Relaxed structures: Hf3NiC

In Hf3NiC, a fraction x of the C atoms was replaced by O. Every composition used one cell of 10 atoms with 2 of these sites, and the atoms and the lattice relaxed.

Hf6Ni2CO (C2/m), relaxed in PBEsol:
{"group": "C2/m", "cell": {"a": 10.857, "b": 3.276, "c": 8.654, "beta": 90.43}, "sites": [["C", "2c", 0, 0, 0.5], ["Hf", "4i", 0.0642, 0, 0.2537], ["Hf", "4i", 0.1346, 0.5, 0.565], ["Hf", "4i", 0.1357, 0.5, 0.9416], ["Ni", "4i", 0.2483, 0, 0.759], ["O", "2a", 0, 0, 0]]}
